Relaxed structures from a DFT study of F on O's site in amorphous In-Ga-Zn oxide (In:Ga:Zn = 5:1:6)

They can include metastable forms and reference structures, such as a clean host or a free molecule. Learned potentials proposed many of the starting structures, and made any amorphous part.

A periodic cell (FGa6In30O89Zn36, charge +1), relaxed in r2SCAN:
162
Lattice="12.7649 0 0 0 12.7649 0 0 0 12.7649" pbc="T T T"
O 3.406 0.909 0.048
Zn 3.183 6.633 0.13
O 2.956 4.412 0.249
Zn 7.278 8.298 0.234
O 7.51 10.332 0.344
Ga 1.863 12.69 0.367
O 8.593 6.894 0.483
Zn 10.313 7.8 0.475
O 9.334 12.581 0.515
O 5.611 2.917 0.6
Zn 5.9 4.867 0.579
O 5.1 6.636 0.639
Zn 3.655 2.722 0.734
Zn 9.051 2.412 0.859
O 0.016 4.835 0.948
O 9.611 4.344 0.992
O 11.053 2.06 1.186
Ga 11.342 3.871 1.55
O 10.143 9.518 1.583
O 2.144 6.67 1.762
O 0.563 9.275 1.84
O 4.064 9.778 1.84
In 6.012 10.597 1.825
O 5.422 0.071 1.86
Zn 1.89 4.582 1.893
In 0.136 7.054 1.881
O 11.832 12.32 1.999
O 2.128 12.165 2.115
Zn 6.261 2.026 2.151
O 6.748 8.559 2.163
O 8.106 1.615 2.305
O 10.86 6.675 2.283
Ga 5.729 7.046 2.328
O 6.791 5.458 2.395
In 8.872 5.833 2.35
Zn 8.72 12.53 2.45
O 3.037 2.532 2.66
In 11.791 10.463 2.818
Zn 8.603 9.213 2.864
In 2.353 10.156 2.922
In 3.606 0.524 2.959
In 11.591 1.238 3.208
O 7.684 11 3.231
O 11.676 3.412 3.323
Zn 2.831 6.738 3.591
O 4.778 6.869 3.838
O 6.285 2.846 3.919
O 8.904 4.22 3.918
O 2.078 4.918 3.875
O 8.733 7.49 3.913
O 9.704 0.611 4.131
O 0.251 7.274 4.083
Zn 8.426 2.235 4.197
Zn 6.916 4.684 4.201
O 0.728 10.592 4.222
F 3.923 11.291 4.152
In 10.87 7.449 4.276
O 2.716 8.595 4.4
O 10.806 9.571 4.37
O 0.317 1.068 4.642
Ga 10.561 4.001 4.681
In 2.81 3.08 4.75
O 3.798 1.099 4.953
Zn 0.88 8.798 5.089
Zn 0.602 5.342 5.165
O 11.346 5.549 5.157
Zn 7.342 11.053 5.177
In 4.558 8.322 5.35
Zn 0.577 12.105 5.42
In 5.767 1.816 5.632
O 6.523 9.057 5.812
O 6.171 12.487 5.844
O 10.624 2.676 5.929
O 7.102 5.742 5.859
Zn 9.875 12.664 5.909
O 1.215 3.465 6.022
In 8.112 7.651 5.991
Zn 12.523 2.125 6.138
In 4.141 12.046 6.188
O 7.674 2.544 6.292
O 4.438 3.366 6.315
O 8.895 10.913 6.322
O 10.188 7.87 6.386
O 11.647 11.935 6.433
Zn 5.264 5.18 6.482
O 4.039 6.642 6.478
In 10.906 9.912 6.472
O 2.049 11.956 6.749
O 0.345 9.147 6.938
O 4.135 9.935 6.858
Zn 11.162 6.251 7.019
O 0.353 5.775 7.192
Zn 7.883 4.455 7.261
O 9.685 5.178 7.587
Zn 10.527 3.347 7.779
In 2.178 9.987 7.774
In 5.972 9.409 7.945
O 9.513 0.173 7.968
O 4.182 0.552 7.973
In 8.089 1.623 8.133
O 12.24 2.559 8.15
In 1.083 3.939 8.107
Zn 0.44 7.475 8.059
O 6.11 4.571 8.214
O 8.04 8.927 8.276
Ga 2.278 0.176 8.413
Zn 11.459 12.346 8.386
In 4.289 2.793 8.477
In 3.678 6.576 8.499
In 8.613 11.019 8.548
O 2.971 4.615 8.65
O 10.713 10.422 8.592
O 2.209 8.047 8.695
O 2.121 1.966 8.846
O 5.402 7.709 8.932
O 9.068 3.151 9.037
O 6.307 1.813 9.094
O 6.398 11.123 9.055
O 11.564 7.119 9.164
O 0.382 12.629 9.249
Zn 5.527 0.032 9.339
O 2.706 11.306 9.309
Zn 10.039 5.787 9.418
In 6.377 5.704 9.911
In 11.23 9.002 9.989
O 8.34 6.348 10.125
Zn 8.204 8.259 10.103
In 0.249 1.799 10.208
O 0.753 3.86 10.431
O 0.448 9.404 10.491
Zn 1.143 11.304 10.479
O 4.376 3.038 10.56
O 4.378 6.022 10.553
Zn 1.796 8.01 10.622
Zn 9.941 2.9 10.749
O 8.515 11.429 10.681
O 11.075 1.388 10.882
In 2.847 4.447 10.885
Zn 4.89 7.931 10.962
O 10.59 4.829 11.071
In 6.327 2.651 11.248
O 6.623 8.633 11.213
Zn 6.658 10.656 11.218
O 1.659 6.242 11.32
O 9.706 8.763 11.343
O 6.177 0.508 11.423
Zn 8.254 0.313 11.646
In 12.542 5.439 11.626
O 6.946 4.661 11.67
O 8.385 2.221 11.796
O 3.257 8.384 11.82
Zn 8.811 5.372 11.983
O 11.514 11.031 12.006
O 0.643 0.853 12.191
O 1.804 10.993 12.33
O 5.047 11.037 12.338
In 9.499 10.585 12.524
O 12.167 7.547 12.62
In 0.136 9.629 12.618
Ga 5.006 0.047 12.744
In 11.414 0.337 12.725
Zn 3.492 10.005 12.753

A periodic cell (FGa6In30O89Zn36, charge +1), relaxed in HSE06:
162
Lattice="12.7649 0 0 0 12.7649 0 0 0 12.7649" pbc="T T T"
O 3.404 0.907 0.036
Zn 3.177 6.628 0.133
O 2.943 4.401 0.24
Zn 7.287 8.297 0.239
O 7.535 10.329 0.364
Ga 1.871 12.682 0.36
O 8.613 6.899 0.478
Zn 10.332 7.809 0.474
O 9.345 12.58 0.508
O 5.607 2.917 0.599
Zn 5.907 4.865 0.574
Zn 3.653 2.72 0.741
O 5.085 6.616 0.659
Zn 9.058 2.41 0.849
O 9.626 4.341 0.99
O 0.013 4.814 0.956
O 11.054 2.053 1.207
Ga 11.343 3.858 1.562
O 10.155 9.528 1.578
O 2.131 6.659 1.763
O 0.566 9.288 1.835
O 4.057 9.808 1.843
In 6.004 10.598 1.806
O 5.399 0.077 1.867
Zn 1.886 4.586 1.895
In 0.14 7.072 1.883
O 11.799 12.322 2.028
Zn 6.254 2.007 2.148
O 6.725 8.562 2.149
O 2.136 12.172 2.109
O 8.101 1.611 2.284
In 8.888 5.831 2.327
O 10.873 6.67 2.28
Ga 5.728 7.039 2.331
O 6.81 5.468 2.388
Zn 8.722 12.532 2.441
O 3.054 2.531 2.675
Zn 8.585 9.226 2.806
In 11.804 10.464 2.817
In 2.358 10.165 2.925
In 3.592 0.527 2.971
In 11.576 1.236 3.227
O 7.663 11.003 3.221
O 11.675 3.405 3.33
Zn 2.835 6.744 3.586
O 4.781 6.888 3.842
O 6.3 2.823 3.925
O 8.921 4.219 3.901
O 2.092 4.916 3.886
O 8.743 7.495 3.852
O 9.69 0.624 4.137
O 0.249 7.276 4.072
Zn 8.423 2.237 4.171
Zn 6.932 4.661 4.172
O 0.738 10.601 4.203
F 3.905 11.305 4.167
In 10.873 7.45 4.257
O 2.722 8.602 4.402
O 10.854 9.557 4.373
O 0.287 1.052 4.653
Ga 10.568 4.013 4.682
In 2.829 3.09 4.757
O 3.801 1.11 4.954
Zn 0.87 8.812 5.069
Zn 0.606 5.346 5.172
O 11.34 5.566 5.154
Zn 7.334 11.079 5.168
In 4.542 8.311 5.37
Zn 0.563 12.091 5.43
In 5.77 1.817 5.638
O 7.106 5.72 5.825
O 6.516 9.011 5.835
O 6.147 12.496 5.841
O 10.639 2.692 5.926
In 8.081 7.609 5.875
Zn 9.865 12.668 5.918
O 1.244 3.46 6.027
Zn 12.537 2.148 6.132
In 4.131 12.053 6.197
O 7.666 2.536 6.308
O 4.449 3.35 6.339
O 10.12 7.873 6.341
O 8.876 10.926 6.316
O 11.624 11.908 6.427
Zn 5.278 5.17 6.51
O 4.058 6.637 6.501
In 10.846 9.907 6.461
O 2.05 11.951 6.752
O 0.373 9.147 6.931
O 4.147 9.938 6.863
Zn 11.137 6.28 7.014
O 0.35 5.763 7.188
Zn 7.901 4.459 7.252
O 9.7 5.166 7.598
Zn 10.542 3.343 7.777
In 2.195 9.973 7.766
O 9.481 0.172 7.982
O 4.168 0.539 7.982
Zn 0.461 7.471 8.027
In 5.995 9.405 7.955
In 8.079 1.636 8.143
In 1.091 3.944 8.105
O 12.263 2.576 8.157
O 6.156 4.602 8.217
O 8.043 8.987 8.345
Ga 2.261 0.159 8.417
Zn 11.458 12.32 8.372
In 4.251 2.759 8.485
In 3.684 6.574 8.51
O 10.704 10.416 8.577
In 8.605 11.034 8.568
O 2.971 4.614 8.652
O 2.216 8.038 8.702
O 2.124 1.95 8.848
O 5.391 7.726 8.941
O 9.089 3.132 9.034
O 6.301 1.812 9.097
O 11.526 7.155 9.068
O 6.387 11.128 9.054
Zn 5.526 0.032 9.337
O 2.67 11.286 9.303
O 0.369 12.637 9.252
Zn 10.037 5.798 9.422
In 6.385 5.703 9.917
In 11.225 8.995 9.953
O 8.337 6.356 10.138
Zn 8.203 8.269 10.135
In 0.254 1.798 10.213
O 0.775 3.842 10.444
O 4.382 3.05 10.546
O 4.388 6.018 10.542
O 0.42 9.39 10.506
Zn 1.117 11.293 10.48
Zn 1.789 8.006 10.627
Zn 9.943 2.899 10.749
O 8.507 11.432 10.694
O 11.101 1.414 10.919
In 2.856 4.447 10.883
Zn 4.882 7.936 10.949
O 10.615 4.846 11.069
O 6.613 8.635 11.235
Zn 6.666 10.652 11.23
In 6.319 2.651 11.25
O 1.65 6.229 11.308
O 9.741 8.781 11.34
O 6.173 0.519 11.441
Zn 8.243 0.316 11.668
O 6.946 4.654 11.661
In 12.567 5.391 11.656
O 8.378 2.228 11.789
O 3.255 8.379 11.823
Zn 8.816 5.378 11.975
O 11.525 11.051 12.038
O 0.647 0.841 12.195
O 1.798 10.986 12.33
O 5.064 11.041 12.366
In 9.513 10.595 12.516
O 12.19 7.548 12.638
In 0.123 9.63 12.62
In 11.425 0.345 12.743
Zn 3.492 10.007 12.747
Ga 5.001 0.053 12.753

A periodic cell (FGa6In30O89Zn36, charge -1), relaxed in r2SCAN:
162
Lattice="12.7649 0 0 0 12.7649 0 0 0 12.7649" pbc="T T T"
O 3.37 0.954 0.032
Ga 5.025 0.194 0.148
Zn 3.443 10.049 0.096
O 3.023 4.516 0.181
Zn 7.098 8.09 0.223
O 7.438 10.139 0.24
Ga 1.83 12.73 0.334
O 8.602 6.834 0.479
Zn 10.292 7.775 0.461
O 9.286 12.542 0.509
Zn 3.658 2.791 0.601
O 5.634 2.895 0.602
Zn 5.93 4.825 0.66
O 5.196 6.626 0.716
Zn 8.999 2.406 0.906
O 0.042 4.823 0.91
O 9.635 4.301 0.989
O 11.036 2.014 1.129
Ga 11.38 3.826 1.482
O 10.123 9.524 1.545
O 2.214 6.718 1.659
In 0.184 7.026 1.836
O 0.561 9.269 1.843
In 5.954 10.537 1.844
O 11.922 12.26 1.847
Zn 1.997 4.592 1.864
O 4.023 9.647 1.924
O 5.33 0.245 2.02
O 2.091 12.195 2.074
O 6.764 8.533 2.184
Zn 6.195 2.112 2.282
In 8.903 5.765 2.346
O 10.887 6.654 2.258
O 8.054 1.634 2.397
Ga 5.782 6.998 2.421
Zn 8.716 12.525 2.437
O 2.866 2.721 2.517
O 6.835 5.423 2.464
Zn 8.604 9.119 2.742
In 11.786 10.463 2.8
In 3.416 0.71 2.937
In 2.364 10.208 2.976
In 11.696 1.181 3.083
O 7.66 10.966 3.174
O 11.713 3.371 3.253
Zn 2.883 6.875 3.49
O 5.81 3.075 3.913
O 8.902 4.11 3.889
O 2.14 5.072 3.873
O 4.798 6.925 3.895
O 8.755 7.44 3.868
O 9.875 0.445 3.976
O 0.262 7.26 4.056
F 3.805 11.45 4.104
In 10.888 7.423 4.243
O 0.706 10.59 4.205
Zn 8.615 2.055 4.262
Zn 6.947 4.595 4.291
O 10.827 9.526 4.339
O 2.749 8.631 4.485
O 0.361 1.06 4.557
Ga 10.585 3.949 4.603
In 2.919 3.313 4.728
O 3.549 1.299 4.903
Zn 0.627 5.41 5.143
O 11.33 5.505 5.107
Zn 0.89 8.782 5.067
Zn 7.636 10.608 5.077
Zn 0.672 12.132 5.389
In 5.628 1.774 5.516
In 4.593 8.268 5.492
O 10.616 2.576 5.808
O 6.64 9.021 5.817
O 7.677 1.836 5.949
O 7.178 5.649 5.916
In 8.117 7.488 5.934
Zn 9.993 12.709 5.858
Zn 12.581 2.151 6.036
O 1.216 3.546 5.958
O 9.072 10.923 6.229
In 4.266 12.159 6.17
O 10.176 7.819 6.382
In 10.996 9.894 6.445
O 11.751 11.917 6.37
O 4.55 3.347 6.5
O 4.126 6.521 6.504
Zn 5.464 5.116 6.714
O 2.12 11.959 6.7
O 4.229 10.01 6.794
O 0.341 9.138 6.9
Zn 11.152 6.179 6.963
O 0.327 5.821 7.17
Zn 10.42 3.121 7.703
In 2.25 9.976 7.676
O 9.893 5.058 7.796
O 9.703 0.296 7.877
O 6.908 11.994 7.944
In 7.852 1.32 7.967
In 6.062 9.756 7.992
O 4.125 0.5 8.08
O 12.232 2.533 8.055
In 1.058 3.959 8.058
Zn 0.433 7.502 8.078
Zn 8.034 4.728 8.341
Zn 11.545 12.427 8.285
Ga 2.254 0.142 8.399
O 8.041 9.154 8.426
In 3.722 6.583 8.514
In 8.778 11.148 8.507
In 4.217 2.693 8.567
O 2.938 4.614 8.637
O 6.148 4.87 8.563
O 2.217 8.064 8.637
O 10.819 10.457 8.559
O 2.068 1.961 8.813
O 5.295 7.956 8.802
O 8.868 2.951 8.889
O 6.219 1.805 9.163
O 11.69 7.226 9.317
O 2.635 11.244 9.262
O 0.396 12.643 9.253
Zn 5.527 12.59 9.318
Zn 10.262 5.949 9.516
O 8.386 6.26 9.927
O 5.462 10.636 9.865
Zn 8.215 8.242 10.099
In 11.258 9.132 10.056
In 0.232 1.827 10.16
In 6.219 6.127 10.286
O 0.698 3.896 10.384
Zn 4.824 8.819 10.531
O 0.489 9.414 10.544
Zn 1.149 11.286 10.462
Zn 9.854 2.876 10.611
O 4.29 3.035 10.643
O 4.17 6.161 10.592
Zn 1.873 8.048 10.587
O 8.464 11.494 10.658
O 11.041 1.404 10.813
In 2.797 4.516 10.84
O 10.579 4.781 11.085
In 6.304 2.693 11.187
O 6.565 8.074 11.174
O 1.6 6.315 11.299
O 9.69 8.733 11.327
Zn 6.605 10.853 11.381
Zn 8.251 0.382 11.635
O 6.218 0.513 11.572
In 12.528 5.483 11.609
O 6.935 4.708 11.711
O 3.356 8.536 11.736
O 8.387 2.288 11.809
O 11.444 10.974 11.913
Zn 8.819 5.311 11.966
O 0.602 0.867 12.137
O 1.782 11.026 12.336
In 9.423 10.548 12.483
In 11.372 0.308 12.628
O 12.14 7.563 12.63
In 0.13 9.646 12.636
Zn 3.359 6.716 12.74
O 5.032 11.138 12.715

A periodic cell (FGa6In30O89Zn36, charge -1), relaxed in HSE06:
162
Lattice="12.7649 0 0 0 12.7649 0 0 0 12.7649" pbc="T T T"
O 2.993 4.507 0.148
Zn 3.446 10.05 0.085
Ga 5.02 0.193 0.151
Zn 7.131 8.092 0.214
O 7.463 10.133 0.239
Ga 1.845 12.722 0.314
O 8.628 6.838 0.478
Zn 10.317 7.782 0.466
O 9.295 12.538 0.514
Zn 3.646 2.787 0.58
O 5.619 2.896 0.592
Zn 5.938 4.82 0.65
O 5.173 6.601 0.725
Zn 9.004 2.409 0.91
O 0.04 4.797 0.939
O 9.645 4.301 0.998
O 11.037 2.009 1.158
Ga 11.373 3.816 1.512
O 10.135 9.532 1.541
O 2.197 6.694 1.666
In 0.187 7.043 1.847
O 0.566 9.279 1.834
In 5.957 10.516 1.829
Zn 1.991 4.58 1.859
O 4.022 9.671 1.922
O 11.895 12.27 1.887
O 5.297 0.271 2.016
O 2.109 12.206 2.055
O 6.752 8.525 2.158
Zn 6.186 2.107 2.272
In 8.914 5.769 2.334
O 10.899 6.647 2.265
O 8.046 1.635 2.392
O 6.85 5.433 2.448
Ga 5.778 6.991 2.41
Zn 8.71 12.533 2.442
O 2.844 2.728 2.486
Zn 8.593 9.13 2.702
In 11.808 10.463 2.796
In 3.4 0.729 2.934
In 2.382 10.229 2.98
In 11.671 1.181 3.114
O 7.634 10.96 3.168
O 11.7 3.366 3.276
Zn 2.882 6.874 3.494
O 8.765 7.455 3.826
O 5.835 3.05 3.92
O 8.91 4.12 3.881
O 2.143 5.071 3.892
O 4.799 6.952 3.883
O 9.852 0.462 3.99
O 0.26 7.26 4.051
F 3.79 11.474 4.111
In 10.889 7.423 4.235
O 0.729 10.61 4.182
Zn 8.589 2.066 4.266
Zn 6.949 4.587 4.263
O 10.895 9.513 4.343
O 2.756 8.639 4.483
O 0.33 1.054 4.576
Ga 10.579 3.969 4.616
In 2.879 3.31 4.719
O 3.522 1.347 4.874
Zn 0.883 8.803 5.036
O 11.314 5.527 5.122
Zn 7.598 10.617 5.086
Zn 0.619 5.419 5.16
Zn 0.673 12.127 5.4
In 5.609 1.763 5.519
In 4.589 8.263 5.496
O 10.615 2.604 5.82
O 6.635 9.006 5.815
O 7.154 5.668 5.865
In 8.097 7.477 5.856
Zn 9.977 12.689 5.862
O 7.658 1.824 5.957
Zn 12.569 2.169 6.041
O 1.211 3.549 5.966
O 9.06 10.91 6.215
In 4.296 12.16 6.188
O 10.128 7.831 6.343
In 10.975 9.889 6.438
O 11.74 11.898 6.364
O 4.572 3.329 6.535
O 4.149 6.529 6.518
Zn 5.481 5.108 6.732
O 2.139 11.96 6.7
O 4.241 10.005 6.8
O 0.363 9.156 6.879
Zn 11.131 6.221 6.984
O 0.324 5.813 7.173
Zn 10.432 3.139 7.708
In 2.262 9.977 7.66
O 9.909 5.064 7.827
O 9.685 0.282 7.882
In 7.849 1.323 7.962
Zn 0.463 7.51 8.035
In 6.056 9.746 8.017
O 6.91 11.987 7.955
O 4.117 0.481 8.117
O 12.241 2.551 8.074
In 1.062 3.958 8.059
Zn 11.538 12.407 8.274
Ga 2.25 0.128 8.402
Zn 8.07 4.723 8.401
In 3.722 6.587 8.512
O 8.025 9.185 8.471
O 10.802 10.457 8.545
In 8.769 11.153 8.514
In 4.202 2.656 8.564
O 2.93 4.619 8.63
O 6.196 4.918 8.566
O 2.227 8.071 8.633
O 2.066 1.948 8.805
O 5.285 7.959 8.808
O 8.884 2.934 8.895
O 6.234 1.802 9.167
O 11.617 7.289 9.151
O 2.599 11.223 9.254
O 0.385 12.646 9.252
Zn 5.538 12.586 9.324
Zn 10.297 5.945 9.548
O 5.461 10.627 9.881
O 8.416 6.254 9.986
In 11.251 9.125 10.016
Zn 8.222 8.234 10.115
In 0.235 1.816 10.163
In 6.22 6.121 10.295
O 0.724 3.862 10.405
Zn 4.824 8.802 10.54
Zn 1.12 11.273 10.46
Zn 9.858 2.859 10.621
O 4.307 3.047 10.614
O 4.173 6.158 10.574
Zn 1.866 8.045 10.583
O 0.457 9.397 10.553
O 8.472 11.501 10.666
In 2.81 4.514 10.816
O 11.062 1.413 10.851
O 10.622 4.784 11.102
In 6.301 2.685 11.185
O 6.565 8.051 11.18
O 1.577 6.297 11.257
O 9.721 8.753 11.32
Zn 6.621 10.862 11.383
O 6.222 0.515 11.587
Zn 8.252 0.385 11.66
O 6.932 4.697 11.7
In 12.571 5.401 11.663
O 3.346 8.524 11.741
O 8.383 2.294 11.814
Zn 8.821 5.325 11.952
O 11.461 10.996 11.951
O 0.604 0.854 12.14
O 1.777 11.014 12.331
In 9.442 10.559 12.477
O 12.164 7.554 12.647
In 0.119 9.64 12.635
In 11.387 0.315 12.658
Zn 3.345 6.698 12.741
O 5.051 11.137 12.728
O 3.373 0.947 12.751

A periodic cell (Ga6In30O90Zn36), relaxed in r2SCAN:
162
Lattice="12.7649 0 0 0 12.7649 0 0 0 12.7649" pbc="T T T"
Zn 3.767 2.546 0.012
In 0.151 9.805 0.009
O 1.803 11.143 0.026
O 2.82 4.153 0.138
Ga 5.037 12.76 0.124
Zn 7.279 8.18 0.314
Zn 3.447 10.175 0.321
O 7.58 10.19 0.291
O 9.352 12.612 0.416
O 3.402 0.74 0.491
O 8.703 6.885 0.492
O 5.669 2.832 0.567
Zn 10.362 7.887 0.566
Zn 5.934 4.75 0.716
O 12.616 4.884 0.746
Zn 9.044 2.267 0.843
O 5.02 6.435 0.759
Ga 1.56 0.168 0.947
O 11.065 2.045 0.945
O 9.483 4.27 1.001
Zn 1.438 3.868 1.396
Ga 11.245 3.86 1.394
O 12.385 12.3 1.521
O 2.257 7.039 1.614
O 10.187 9.684 1.588
In 0.236 7.019 1.83
O 5.763 0.071 1.878
In 6.212 10.567 1.895
O 1.165 1.969 1.982
O 0.414 9.306 1.994
Zn 6.372 2 2.143
O 6.647 8.513 2.165
O 10.933 6.668 2.274
O 4.121 10.434 2.33
In 8.898 5.835 2.363
Ga 5.683 6.993 2.374
O 8.28 1.551 2.479
O 6.826 5.495 2.46
Zn 8.874 12.458 2.456
O 2.07 12.188 2.669
In 11.983 1.221 2.808
In 11.697 10.729 2.917
In 2.137 10.081 3.016
Zn 2.962 6.105 3.116
Zn 8.894 9.329 3.142
In 4.015 12.628 3.091
O 11.603 3.337 3.169
O 1.796 4.592 3.299
O 7.777 10.973 3.344
O 10.502 12.57 3.633
O 6.282 3.013 3.825
O 4.613 6.731 3.812
O 8.869 4.249 3.929
O 8.783 7.466 3.891
In 1.856 2.573 4.032
O 3.686 1.696 4.061
O 0.348 7.157 4.142
Zn 8.205 2.363 4.261
Zn 6.887 4.812 4.312
In 10.949 7.392 4.261
O 10.716 9.491 4.301
O 0.522 10.526 4.38
Ga 10.534 3.883 4.566
O 2.76 8.876 4.599
O 0.37 1.11 4.654
O 5.246 12.375 4.849
Zn 0.596 5.311 4.966
O 11.318 5.425 5.088
Zn 0.943 8.685 5.201
In 5.405 1.824 5.285
Zn 7.261 10.998 5.347
In 4.48 8.117 5.428
Zn 0.695 12.104 5.46
Zn 10.039 12.573 5.61
O 7.49 1.478 5.832
O 10.438 2.522 5.807
O 1.059 3.545 5.788
O 6.483 8.89 5.802
In 8.126 7.565 5.949
O 7.15 5.711 5.991
Zn 12.383 2.097 6.127
O 9.072 10.897 6.141
O 10.229 7.809 6.387
In 11.015 9.889 6.433
O 11.736 11.973 6.414
O 4.149 6.46 6.608
In 4.439 11.791 6.645
O 4.886 3.184 6.722
O 2.183 11.926 6.748
Zn 5.484 5.054 6.845
Zn 11.205 6.153 6.907
O 0.315 9.09 7.021
O 4.065 9.749 7.012
O 0.347 5.833 7.187
O 6.562 11.462 7.237
Zn 10.422 3.305 7.693
In 7.893 1.524 7.845
O 9.874 5.2 7.827
O 9.522 0.23 7.892
In 1.133 3.971 7.917
In 2.119 9.971 7.92
O 12.204 2.644 8.014
In 6.024 9.469 7.969
O 4.17 0.436 8.168
Zn 0.413 7.438 8.216
In 8.662 11.084 8.329
Zn 11.42 12.423 8.334
Ga 2.192 0.149 8.406
Zn 8.012 4.88 8.42
O 8.054 9.044 8.37
O 10.758 10.438 8.547
In 4.27 2.635 8.62
In 3.691 6.575 8.607
O 2.106 1.997 8.709
O 2.989 4.574 8.652
O 6.133 4.87 8.727
O 2.181 8.031 8.807
O 8.864 3.068 8.857
O 5.288 7.85 9.042
O 6.319 1.666 9.176
O 0.351 12.726 9.158
O 2.579 11.351 9.424
Zn 10.233 6.097 9.536
O 11.809 7.222 9.634
Zn 5.481 12.588 9.574
O 5.549 10.631 9.782
O 8.353 6.326 9.966
In 0.248 1.902 10.071
Zn 8.271 8.298 10.138
In 11.384 9.291 10.143
O 0.67 3.98 10.289
In 6.191 6.212 10.413
O 8.37 11.461 10.507
Zn 9.862 2.94 10.593
O 11.061 1.465 10.688
O 4.271 2.91 10.739
O 4.132 6.107 10.723
Zn 4.801 8.922 10.659
O 0.61 9.641 10.661
In 2.714 4.523 10.832
Zn 1.854 8.171 10.761
Zn 1.266 11.677 10.834
O 10.529 4.819 11.057
In 6.383 2.71 11.157
O 6.61 8.207 11.29
O 9.741 8.802 11.322
Zn 6.697 10.627 11.349
O 1.619 6.368 11.386
Zn 8.211 0.319 11.513
O 6.103 0.498 11.502
In 12.455 5.681 11.461
O 8.396 2.217 11.743
O 6.946 4.719 11.752
O 11.454 11.019 11.812
O 0.778 0.657 11.919
O 3.376 8.667 11.893
Zn 8.826 5.328 12.012
In 11.444 0.357 12.442
In 9.503 10.599 12.486
Zn 3.291 6.765 12.703
O 12.183 7.699 12.667
O 5.144 10.948 12.66
